Relaxed surfaces of Mg9Si5 (P63/m)

Miller indices refer to the conventional cell with roughly a = 7.1 Å, c = 12.3 Å. A slab's termination, or an adsorbate's site, needn't be the most stable one. Unless it was free, the lattice is the bulk crystal's, which may come from another functional.

A (11-22) slab (72 Mg and 40 Si atoms), relaxed in r2SCAN+rVV10:
112
Lattice="12.3472 0 0 0 14.1875 0 0 0 26.6469" pbc="T T F"
Si 2.061 5.997 7.235
Mg 0.586 8.152 7.354
Mg 3.609 8.158 7.417
Mg 1.893 3.4 7.637
Si 12.323 1.274 7.794
Mg 10.283 10.313 7.751
Mg 8.219 6.303 7.948
Si 8.161 0.716 8.182
Si 10.406 7.76 8.153
Si 6.083 7.86 8.249
Mg 9.951 2.681 8.343
Mg 6.796 2.987 8.327
Mg 4.299 5.446 8.656
Mg 12.128 5.558 8.692
Mg 2.237 0.718 8.974
Mg 7.824 12.323 9.014
Si 4.158 2.659 9.114
Si 2.061 9.746 9.071
Si 6.213 10.135 9.075
Mg 5.693 0.474 9.169
Mg 0.655 12.071 9.258
Mg 10.498 14.103 9.322
Si 0.007 3.001 9.56
Mg 2.007 7.05 9.822
Mg 8.525 9.14 9.814
Mg 4.052 11.672 9.758
Si 8.273 4.394 10.079
Mg 11.886 9.106 10.075
Si 10.375 11.494 10.099
Mg 6.655 6.54 10.498
Mg 4.359 8.724 10.475
Mg 9.832 6.568 10.611
Mg 8.205 1.617 10.755
Mg 2.188 4.052 10.88
Si 6.159 13.033 11.156
Si 2.085 13.3 11.218
Mg 5.752 3.625 11.32
Si 4.101 6.05 11.329
Si -0.001 6.203 11.399
Mg 3.667 1.33 11.594
Mg 0.474 1.419 11.614
Mg 10.609 3.645 11.565
Mg 6.638 10.402 12.001
Mg 1.715 10.451 11.975
Mg 8.714 12.858 11.954
Mg 11.826 12.797 12.091
Si 8.215 7.959 12.303
Si 6.164 0.946 12.403
Si 10.282 0.853 12.382
Si 12.335 8.364 12.571
Mg 10.167 10.085 12.684
Mg 4.207 12.4 12.781
Mg 8.11 5.234 12.905
Mg 2.456 7.489 12.977
Mg 5.625 7.488 13.115
Si 4.104 9.695 13.154
Si 2.069 2.562 13.493
Mg 0.549 4.769 13.532
Mg 3.718 4.768 13.67
Mg 10.411 7.022 13.742
Mg 1.967 14.044 13.866
Mg 8.353 2.171 13.963
Si 6.186 3.893 14.076
Si 0.009 11.311 14.244
Si 10.306 4.297 14.344
Si 8.238 11.403 14.265
Mg 11.883 1.855 14.646
Mg 6.695 13.646 14.556
Mg 4.458 1.805 14.672
Mg 9.807 13.586 14.693
Mg 5.7 10.837 15.033
Mg 7.912 8.611 15.082
Mg 2.507 10.926 15.053
Si 6.175 6.054 15.248
Si 2.073 6.206 15.317
Mg 0.422 8.632 15.327
Si 4.088 13.144 15.429
Si 0.015 13.411 15.491
Mg 3.986 8.204 15.767
Mg 10.316 10.64 15.892
Mg 8.689 5.688 16.035
Mg 11.865 5.716 16.149
Mg 1.815 3.532 16.172
Si 8.146 0.762 16.548
Mg 6.635 3.151 16.572
Si 10.247 7.863 16.568
Mg 9.996 3.116 16.833
Mg 4.167 5.206 16.825
Mg 2.122 0.584 16.889
Si 6.166 9.255 17.087
Mg 8.022 12.34 17.325
Mg 5.519 0.185 17.389
Si 2.016 9.597 17.533
Mg 0.48 11.783 17.478
Si 12.308 2.122 17.572
Si 4.112 2.51 17.576
Mg 10.696 14.121 17.633
Mg 3.937 11.538 17.672
Mg 6.393 6.699 17.955
Mg 1.874 6.81 17.991
Mg 11.725 9.27 18.32
Mg 8.57 9.575 18.304
Si 0.091 4.397 18.398
Si 8.114 4.497 18.493
Si 10.36 11.541 18.465
Mg 10.302 5.954 18.699
Mg 8.238 1.944 18.896
Si 6.197 10.982 18.853
Mg 4.281 8.856 19.009
Mg 2.565 4.098 19.23
Mg 5.587 4.105 19.293
Si 4.112 6.26 19.411

A (11-20) slab (54 Mg and 30 Si atoms), relaxed in r2SCAN+rVV10:
84
Lattice="12.2665 0 0 0 12.3472 0 0 0 25.086" pbc="T T F"
Mg 4.977 8.258 7.195
Mg 6.625 10.571 7.366
Mg 3.369 10.843 7.721
Mg 3.031 5.589 8.117
Mg 7.223 5.672 8.115
Mg 11.136 5.693 8.114
Mg 7.117 2.531 8.222
Mg 11.267 2.545 8.198
Mg 3.177 2.136 8.507
Si 1.498 0.052 8.781
Si 7.676 0.081 8.832
Si 5.1 4.13 8.934
Si 1 4.158 8.945
Si 2.972 8.205 8.917
Si 7.204 8.263 8.855
Si 5.221 0.012 9.048
Si 11.383 0.056 8.977
Si 9.187 4.11 8.965
Si 11.042 8.181 8.957
Mg 9.411 10.296 9.269
Mg 0.781 9.919 9.483
Mg 5.055 9.747 9.877
Mg 5.157 6.736 9.974
Mg 0.875 6.794 9.96
Mg 9.194 6.635 10.362
Mg 9.25 1.724 10.501
Mg 0.92 1.875 10.66
Mg 5.128 2.008 10.821
Mg 7.126 4.22 10.868
Mg 11.284 4.244 10.868
Mg 3.003 4.461 11.108
Mg 3.051 11.848 11.143
Mg 7.124 11.897 11.426
Mg 7.209 8.749 11.631
Mg 11.162 8.714 11.598
Mg 11.222 11.83 11.587
Mg 3.012 8.235 11.777
Si 3.014 1.978 12.526
Si 4.848 6.123 12.505
Si 7.292 6.246 12.533
Si 1.065 10.25 12.472
Si 5.049 10.27 12.513
Si 7.199 2.098 12.614
Si 11.183 2.077 12.573
Si 1.159 6.102 12.553
Si 10.981 6.224 12.581
Si 9.147 10.37 12.56
Mg 9.145 4.113 13.309
Mg 5.089 0.517 13.499
Mg 1.076 3.599 13.455
Mg 5.029 3.634 13.488
Mg 0.991 0.45 13.66
Mg 9.184 0.499 13.943
Mg 9.136 7.886 13.978
Mg 0.993 8.127 14.218
Mg 5.15 8.103 14.218
Mg 11.261 10.339 14.265
Mg 7.053 10.472 14.427
Mg 3.117 10.623 14.586
Mg 3.061 5.712 14.724
Mg 7.008 5.553 15.126
Mg 11.29 5.611 15.112
Mg 11.188 2.6 15.209
Mg 6.914 2.428 15.603
Mg 3.278 2.051 15.817
Si 11.354 12.335 16.038
Si 4.909 4.166 16.129
Si 3.053 8.237 16.121
Si 7.133 8.19 16.141
Si 5.25 12.291 16.109
Si 1.071 4.084 16.231
Si 9.105 4.143 16.169
Si 11.233 8.218 16.152
Si 1.543 12.267 16.254
Si 7.631 12.296 16.305
Mg 9.31 10.212 16.579
Mg 0.984 9.817 16.864
Mg 5.134 9.802 16.888
Mg 1.09 6.675 16.971
Mg 5.003 6.654 16.972
Mg 9.164 6.758 16.969
Mg 9.502 1.504 17.365
Mg 0.492 1.777 17.72
Mg 11.11 4.089 17.891

A (21-32) slab (90 Mg and 50 Si atoms), relaxed in r2SCAN+rVV10 with the first 56 atoms held:
140
Lattice="14.1875 0 0 7.0237 17.4472 0 0 0 26.2503" pbc="T T F"
Mg 9.234 0.587 11.041
Mg 10.531 14.601 11.146
Mg 3.516 2.817 11.205
Mg 19 16.832 11.309
Mg 10.121 3.781 11.433
Si 14.984 3.24 11.522
Si 11.466 6.164 11.539
Si 4.581 0.425 11.615
Mg 16.366 5.638 11.642
Si 8.093 9.148 11.615
Mg 17.45 8.654 11.751
Mg 14.51 10.034 11.766
Mg 8.783 6.601 11.871
Mg 8.926 11.904 11.984
Mg 7.523 15.272 12.033
Si 16.704 15.597 12.249
Si 6.158 12.723 12.283
Mg 15.339 13.048 12.498
Mg 13.936 16.416 12.548
Mg 7.056 4.271 12.66
Mg 1.329 0.838 12.765
Mg 12.576 2.218 12.781
Si 7.746 1.724 12.916
Mg 13.66 5.234 12.889
Si 11.257 10.448 12.916
Si 4.372 4.708 12.993
Si 15.042 7.633 13.009
Mg 5.718 7.092 13.098
Mg 18.049 11.488 13.222
Mg 12.322 8.055 13.326
Mg 12.331 13.718 13.386
Mg 6.604 10.285 13.49
Mg 18.935 14.682 13.614
Si 9.611 14.14 13.703
Si 20.281 17.065 13.72
Si 9.884 2.602 13.796
Si 13.396 11.326 13.796
Mg 10.993 16.539 13.823
Mg 5.054 2.108 13.932
Mg 2.113 3.488 13.947
Mg 10.573 0.055 14.052
Mg 10.717 5.358 14.165
Mg 9.314 8.726 14.214
Si 4.308 9.05 14.43
Si 7.948 6.176 14.463
Mg 2.942 6.501 14.679
Mg 15.727 9.869 14.729
Mg 15.87 15.172 14.841
Mg 10.143 11.739 14.946
Mg 7.203 13.119 14.961
Si 13.048 3.901 15.097
Si 16.56 12.625 15.097
Mg 8.287 16.135 15.07
Si 2.646 1.086 15.19
Si 13.187 15.609 15.174
Mg 7.509 0.545 15.279
Si 11.202 16.369 7.197
Mg 5.74 1.09 7.295
Mg 12.371 7.844 7.811
Si 9.725 8.304 7.964
Mg 10.917 10.63 8.062
Si 14.262 5.952 8.296
Mg 11.692 14.04 8.269
Mg 17.685 17.426 8.344
Mg 9.043 15.496 8.535
Si 7.977 0.339 8.586
Si 4.461 3.212 8.599
Mg 3.167 0.899 8.651
Mg 9.174 2.661 8.818
Si 18.644 15.006 8.781
Mg 1.975 4.116 8.88
Mg 7.507 7.146 8.865
Mg 15.833 9.415 9.008
Mg 10.188 5.984 9.191
Mg 8.176 10.259 9.211
Si 16.244 6.86 9.268
Si 13.213 9.925 9.295
Si 9.542 12.687 9.264
Si 6.499 15.979 9.394
Mg 14.629 12.17 9.52
Mg 12.701 16.552 9.471
Mg 6.844 13.341 9.595
Mg 15.728 15.385 9.693
Mg 14.247 1.071 9.984
Si 11.518 1.888 10.03
Mg 12.986 4.179 9.952
Si 7.911 4.716 10.013
Mg 5.134 5.36 10.141
Mg 6.466 2.101 10.271
Mg 5.188 10.842 10.392
Mg 13.745 7.389 10.538
Si 5.942 8.331 10.619
Mg 10.699 8.764 10.63
Mg 11.841 11.83 10.701
Si 13.298 14.171 10.67
Si 16.755 11.204 10.787
Si 9.486 17.011 10.838
Mg 18.069 13.55 10.878
Mg 5.656 4.976 15.544
Mg 14.105 1.529 15.605
Mg 8.357 3.682 15.649
Mg 14.115 7.096 15.56
Mg 6.604 8.202 15.841
Si 7.912 10.547 15.92
Si 11.376 7.572 16.026
Mg 12.801 9.959 15.982
Si 15.071 4.623 16.109
Mg 13.945 13.037 16.084
Si 18.684 13.384 16.108
Mg 10.828 14.432 16.169
Mg 11.024 2.317 16.298
Mg 5.308 10.904 16.321
Mg 19.655 16.198 16.444
Si 16.847 17.082 16.73
Mg 4.628 0.078 16.787
Si 6.116 2.41 16.759
Mg 3.334 3.248 16.778
Mg 8.999 6.341 16.956
Mg 3.654 8.433 17.098
Mg 10.034 9.595 17.194
Mg 12.085 5.122 17.338
Si 3.918 5.794 17.378
Si 15.146 9.141 17.444
Si 11.419 11.862 17.417
Si 8.12 14.892 17.447
Mg 16.5 11.566 17.515
Mg 14.514 15.825 17.508
Mg 1.504 0.138 17.678
Mg 8.79 12.384 17.687
Mg 8.52 1.69 17.941
Si 5.994 6.747 17.935
Mg 17.177 14.642 17.869
Mg 15.611 6.395 18.023
Si 9.751 4.021 18.072
Mg 12.941 7.849 18.29
Mg 7.093 4.368 18.391
Si 10.234 15.762 18.428
Mg 13.724 11.191 18.641
Si 14.92 13.511 18.754
Mg 12.242 13.988 18.847

A (12-32) slab (90 Mg and 50 Si atoms), relaxed in r2SCAN+rVV10:
140
Lattice="14.1875 0 0 -7.0237 17.4472 0 0 0 25.3731" pbc="T T F"
Mg 5.485 3.529 7.164
Si -2.269 6.69 7.501
Si 4.669 1.097 7.615
Si 8.081 3.847 7.579
Mg 13.547 0.579 7.719
Mg 6.839 6.196 7.745
Mg 5.106 15.102 7.653
Si 7.798 15.741 7.746
Mg 0.101 13.091 7.901
Mg -0.155 8.061 8.015
Mg 8.194 10.537 8.132
Mg -1.296 4.315 8.201
Si -0.802 10.604 8.287
Si 2.87 13.437 8.311
Mg 2.303 0.281 8.457
Mg 7.107 1.511 8.624
Mg 10.127 2.519 8.595
Mg 9.735 5.664 8.592
Mg 1.503 15.742 8.613
Mg 1.931 5.149 8.667
Si 8.274 8.107 8.808
Mg -3.152 9.117 8.779
Si 0.856 2.636 8.909
Mg 7.635 13.451 8.887
Si 4.537 5.493 8.994
Mg 1.75 10.94 8.969
Mg -3.657 14.677 9.068
Si 4.315 17.264 9.071
Mg 3.782 2.814 9.52
Mg 4.833 11.744 9.452
Mg 3.582 8.053 9.625
Si 6.203 9.229 9.611
Si -4.351 12.028 9.589
Si -0.863 14.84 9.682
Mg -2.05 17.257 9.909
Si 9.195 0.462 9.961
Mg 6.799 4.13 10.015
Mg -1.851 6.567 10.14
Mg 12.828 1.716 10.3
Si 0.982 6.907 10.44
Mg -1.571 12.266 10.38
Mg 4.038 14.84 10.395
Mg 7.076 16.169 10.419
Si 11.415 4.006 10.565
Mg -0.431 9.335 10.7
Mg 1.357 13.55 10.741
Mg 0.003 4.332 10.976
Mg 5.989 6.833 10.971
Mg 7.57 11.11 10.987
Si 3.124 10.353 11.119
Si 6.277 13.511 11.222
Si -4.354 16.43 11.172
Si 6.187 1.818 11.363
Mg 8.962 7.959 11.392
Mg 1.594 1.619 11.577
Mg 9.033 2.768 11.606
Mg -5.198 13.823 11.565
Mg 3.084 5.259 11.663
Mg 0.485 16.528 11.663
Si -2.611 8.299 12.034
Mg -3.852 10.736 12.039
Si 0.987 11.212 11.959
Si 8.054 5.431 12.085
Si 4.091 2.743 12.228
Mg -2.217 14.951 12.18
Mg 3.624 17.442 12.162
Mg 4.068 12.46 12.43
Mg 2.307 8.274 12.489
Si 13.416 0.346 12.619
Mg 5.355 9.517 12.572
Mg 10.764 5.71 12.801
Si 2.703 14.881 12.754
Mg 12.05 2.767 12.944
Mg -0.376 6.953 12.884
Si -2.16 12.484 13.145
Mg 4.148 0.275 13.193
Mg 5.471 15.232 13.212
Mg 5.783 4.491 13.334
Si 4.542 6.928 13.339
Si 8.065 9.796 13.289
Si 0.945 4.015 13.414
Mg -1.153 9.968 13.71
Mg -5.577 16.146 13.71
Mg 7.129 1.404 13.808
Mg 7.086 12.459 13.767
Mg 0.337 13.607 13.796
Mg 7.157 7.268 13.981
Si -4.256 13.409 14.01
Si 9.841 1.716 14.151
Si -0.738 16.244 14.201
Si -1.193 4.874 14.254
Mg 8.548 4.117 14.386
Mg 10.13 8.394 14.403
Mg 1.928 10.895 14.397
Mg 0.574 1.677 14.632
Mg 2.362 5.892 14.673
Si 4.703 11.22 14.808
Si 0.949 8.32 14.933
Mg 12.08 0.386 14.979
Mg 3.502 2.961 14.994
Mg 2.019 16.505 14.954
Mg 3.29 13.511 15.073
Mg 3.782 8.66 15.234
Mg 9.319 11.097 15.358
Si 6.923 14.765 15.412
Mg -3.042 15.417 15.464
Si 2.794 0.387 15.691
Mg -1.651 7.174 15.748
Si 6.282 3.199 15.784
Si 9.916 5.998 15.762
Mg 11.285 3.483 15.921
Mg -1.851 12.413 15.854
Mg 5.588 0.55 16.306
Si 4.78 15.41 16.302
Mg 0.181 4.287 16.404
Si -2.605 9.733 16.38
Mg 8.484 1.776 16.486
Si 1.075 12.591 16.464
Mg 5.083 6.11 16.594
Si 7.845 7.12 16.565
Mg 0 10.078 16.706
Mg -5.176 13.715 16.749
Mg 6.384 9.563 16.781
Mg 5.992 12.708 16.778
Mg -6.596 16.932 16.76
Mg -0.372 14.945 16.916
Si 13.249 1.79 17.062
Si 2.733 4.623 17.086
Mg 7.924 4.69 17.241
Mg 3.227 10.912 17.172
Mg 2.086 7.166 17.358
Mg 1.83 2.135 17.472
Mg 9.279 9.03 17.628
Si 1.297 16.933 17.627
Mg 11.013 0.124 17.72
Mg 2.571 14.647 17.654
Si 8.037 11.38 17.794
Si -2.738 14.13 17.758
Si 4.201 8.536 17.872
Mg -3.553 11.698 18.209

A (10-15) slab (90 Mg and 50 Si atoms), relaxed in r2SCAN+rVV10 with the first 52 atoms held:
140
Lattice="7.1287 0 0 3.5643 33.216 0 0 0 25.7377" pbc="T T F"
Mg 2.846 20.89 10.808
Si 7.129 20.962 10.779
Mg 5.383 31.963 10.804
Mg 4.409 25.956 10.997
Mg 1.746 14.538 11.129
Si 7.129 25.524 11.115
Mg 4.92 2.983 11.324
Mg 9.719 30.604 11.345
Si 7.129 7.96 11.495
Mg 2.72 7.564 11.706
Mg 5.639 18.707 11.675
Si 3.564 23.55 11.72
Si 7.129 30.2 11.738
Mg 1.49 1.827 11.783
Mg 4.409 12.97 11.752
Si 7.129 12.575 11.963
Mg 2.208 17.551 12.134
Mg 8.103 23.146 12.113
Mg 5.383 5.996 12.329
Si 3.564 28.226 12.343
Mg 6.284 27.794 12.461
Mg 5.31 21.787 12.653
Si 3.564 32.789 12.679
Mg 7.847 32.861 12.65
Si 7.129 4.073 12.86
Mg 2.59 4.637 12.869
Mg 8.103 10.16 12.869
Si 3.564 10.724 12.878
Si 3.564 15.224 13.059
Mg 6.41 15.153 13.087
Mg 8.947 26.226 13.084
Mg 7.973 20.219 13.277
Mg 5.31 8.801 13.409
Si 3.564 19.787 13.395
Mg 6.155 24.867 13.624
Mg 4.92 30.462 13.603
Si 3.564 2.223 13.775
Mg 6.284 1.827 13.986
Mg 0.845 7.233 14.032
Mg 2.074 12.97 13.955
Si 7.129 17.813 14
Si 3.564 24.463 14.018
Mg 8.619 29.306 14.063
Si 3.564 6.837 14.243
Mg 5.773 11.814 14.414
Mg 4.538 17.409 14.393
Mg 1.819 0.259 14.609
Si 7.129 22.489 14.623
Mg 2.72 22.057 14.741
Mg 1.746 16.05 14.933
Mg 4.283 27.123 14.93
Si 7.129 27.051 14.959
Si 0.408 3.189 7.382
Mg 4.772 24.566 7.51
Mg 8.518 13.462 7.629
Mg 5.315 1.815 7.952
Mg 1.897 6.046 7.984
Si 7.11 11.255 7.976
Mg 5.511 17.585 7.951
Mg 9.542 29.166 7.978
Si 3.579 22.261 8.147
Mg 1.238 0.599 8.212
Mg 4.423 11.294 8.317
Si 7.159 15.715 8.378
Si 3.649 26.85 8.407
Mg 1.563 9.145 8.46
Mg 2.571 16.203 8.464
Mg 8.107 22.081 8.469
Mg 6.302 27.03 8.578
Mg 5.743 4.893 8.695
Mg 5.244 20.327 8.719
Mg 8.013 31.726 8.744
Si 7.154 24.625 8.768
Si 3.567 31.438 8.807
Mg 4.323 7.732 8.974
Mg 2.562 3.182 9.062
Si 6.921 7.254 9.196
Si 3.546 13.736 9.221
Mg 8.024 18.754 9.329
Mg 9.655 24.474 9.343
Mg 6.249 13.417 9.41
Si 7.277 29.34 9.448
Si 3.553 0.795 9.746
Si 3.585 18.327 9.675
Si 7.127 2.754 9.8
Mg 4.676 29.028 9.867
Mg 5.461 23.025 9.979
Mg 1.774 11.744 10.06
Mg 6.214 0.278 10.331
Si 3.523 5.311 10.305
Mg 8.936 27.449 10.342
Mg 6.237 10.249 10.394
Si 3.563 9.831 10.501
Mg 4.603 15.932 10.588
Mg 0.805 5.263 10.69
Si 7.202 16.538 10.705
Mg 2.759 9.534 15.047
Si 7.055 31.475 15.033
Mg 9.654 32.081 15.15
Si 7.13 4.966 15.237
Mg 4.456 4.548 15.344
Si 7.17 9.486 15.433
Mg 4.479 14.519 15.407
Mg 5.321 20.564 15.396
Mg 1.79 3.053 15.678
Mg 8.797 24.988 15.759
Si 3.566 12.043 15.938
Mg 2.453 18.985 15.871
Si 7.14 14.002 15.992
Si 3.544 29.686 16.063
Mg 4.444 1.38 16.328
Si 6.98 18.673 16.29
Mg 4.602 23.539 16.395
Mg 6.233 29.259 16.408
Si 7.147 1.061 16.517
Si 3.772 7.543 16.542
Mg 8.131 11.615 16.676
Mg 6.37 7.065 16.764
Si 3.562 16.575 16.93
Mg 4.95 9.904 17.042
Mg 6.244 16.287 16.994
Si 7.104 23.388 16.97
Mg 9.014 27.687 17.019
Mg 7.955 20.983 17.159
Mg 2.001 5.652 17.278
Si 3.48 21.163 17.33
Mg 6.151 25.932 17.269
Mg 4.558 31.81 17.274
Mg 6.27 3.503 17.421
Si 7.099 32.298 17.36
Mg 2.326 14.198 17.526
Si 3.55 25.752 17.591
Si 3.583 3.542 17.762
Mg 1.667 8.751 17.753
Mg 5.378 12.982 17.785
Mg 4.715 18.847 17.76
Mg 8.747 30.428 17.787
Mg 2.175 1.335 18.109
Mg 9.486 23.447 18.227
Si 3.156 11.608 18.356

A (10-12) slab (54 Mg and 30 Si atoms), relaxed in r2SCAN+rVV10 with the first 28 atoms held:
84
Lattice="7.1287 0 0 0 17.4046 0 0 0 26.6595" pbc="T T F"
Mg 2.59 14.056 11.511
Si 0 2.052 11.846
Mg 1.746 10.842 11.828
Mg 0.718 16.644 11.825
Si 3.564 16.589 11.879
Si 3.564 5.137 12.031
Si 0 13.839 12.031
Mg 2.074 7.625 12.139
Mg 2.72 1.771 12.195
Mg 0.974 4.615 12.244
Mg 5.773 6.743 13.016
Mg 4.409 9.645 13.017
Mg 5.31 3.577 13.275
Si 0 9.294 13.296
Mg 5.383 0.574 13.384
Si 3.564 12.262 13.363
Mg 6.284 11.911 13.642
Mg 4.92 14.813 13.644
Mg 2.59 16.941 14.415
Mg 0.845 2.38 14.464
Mg 1.49 13.93 14.521
Si 3.564 7.717 14.628
Si 0 16.419 14.628
Si 3.564 2.1 14.814
Mg 2.846 4.912 14.835
Si 0 4.967 14.78
Mg 1.819 10.714 14.831
Mg 0.974 7.5 15.148
Mg 6.303 1.167 7.264
Si 0.021 3.602 7.486
Si 3.643 6.324 7.492
Mg 4.951 15.815 7.591
Si 3.741 0.837 7.738
Mg 4.371 3.598 7.664
Mg 6.335 6.188 7.693
Si 7.065 9.543 7.652
Mg 4.592 8.739 7.761
Mg 5.682 11.791 8.114
Mg 1.761 7.934 8.73
Mg 1.933 11.104 8.759
Si 3.597 13.622 8.8
Mg 0.888 14.091 8.793
Mg 1.84 4.965 8.907
Si 0.007 16.607 8.97
Mg 1.544 1.926 9.068
Mg 2.659 16.41 9.296
Mg 6.247 3.892 10.027
Mg 4.437 6.674 10.069
Mg 5.097 0.915 10.184
Si 3.543 9.345 10.339
Si 3.602 3.45 10.353
Mg 6.413 9.274 10.377
Si 7.087 12.131 10.368
Si 0.047 6.493 10.459
Mg 5.37 15.072 10.453
Mg 4.477 11.873 10.812
Mg 6.216 9.682 15.847
Mg 5.323 6.484 16.207
Si 3.517 15.063 16.201
Si 7.091 0.701 16.307
Si 3.606 9.425 16.291
Si 0.021 12.211 16.32
Mg 4.28 12.282 16.282
Mg 5.596 3.237 16.475
Mg 4.446 0.26 16.632
Mg 6.256 14.882 16.59
Mg 0.906 5.146 17.363
Mg 2.021 2.226 17.592
Si 3.558 4.949 17.69
Mg 1.724 16.591 17.753
Mg 2.676 7.465 17.867
Si 7.096 7.934 17.859
Mg 1.631 10.452 17.901
Mg 1.803 13.622 17.93
Mg 5.011 9.764 18.545
Si 6.952 3.314 18.921
Mg 6.101 12.817 18.898
Mg 6.322 0.554 18.996
Si 3.628 12.012 19.008
Mg 4.358 15.368 18.967
Mg 5.742 5.741 19.069
Si 3.544 0.55 19.173
Si 7.05 15.232 19.167
Mg 4.39 2.984 19.396
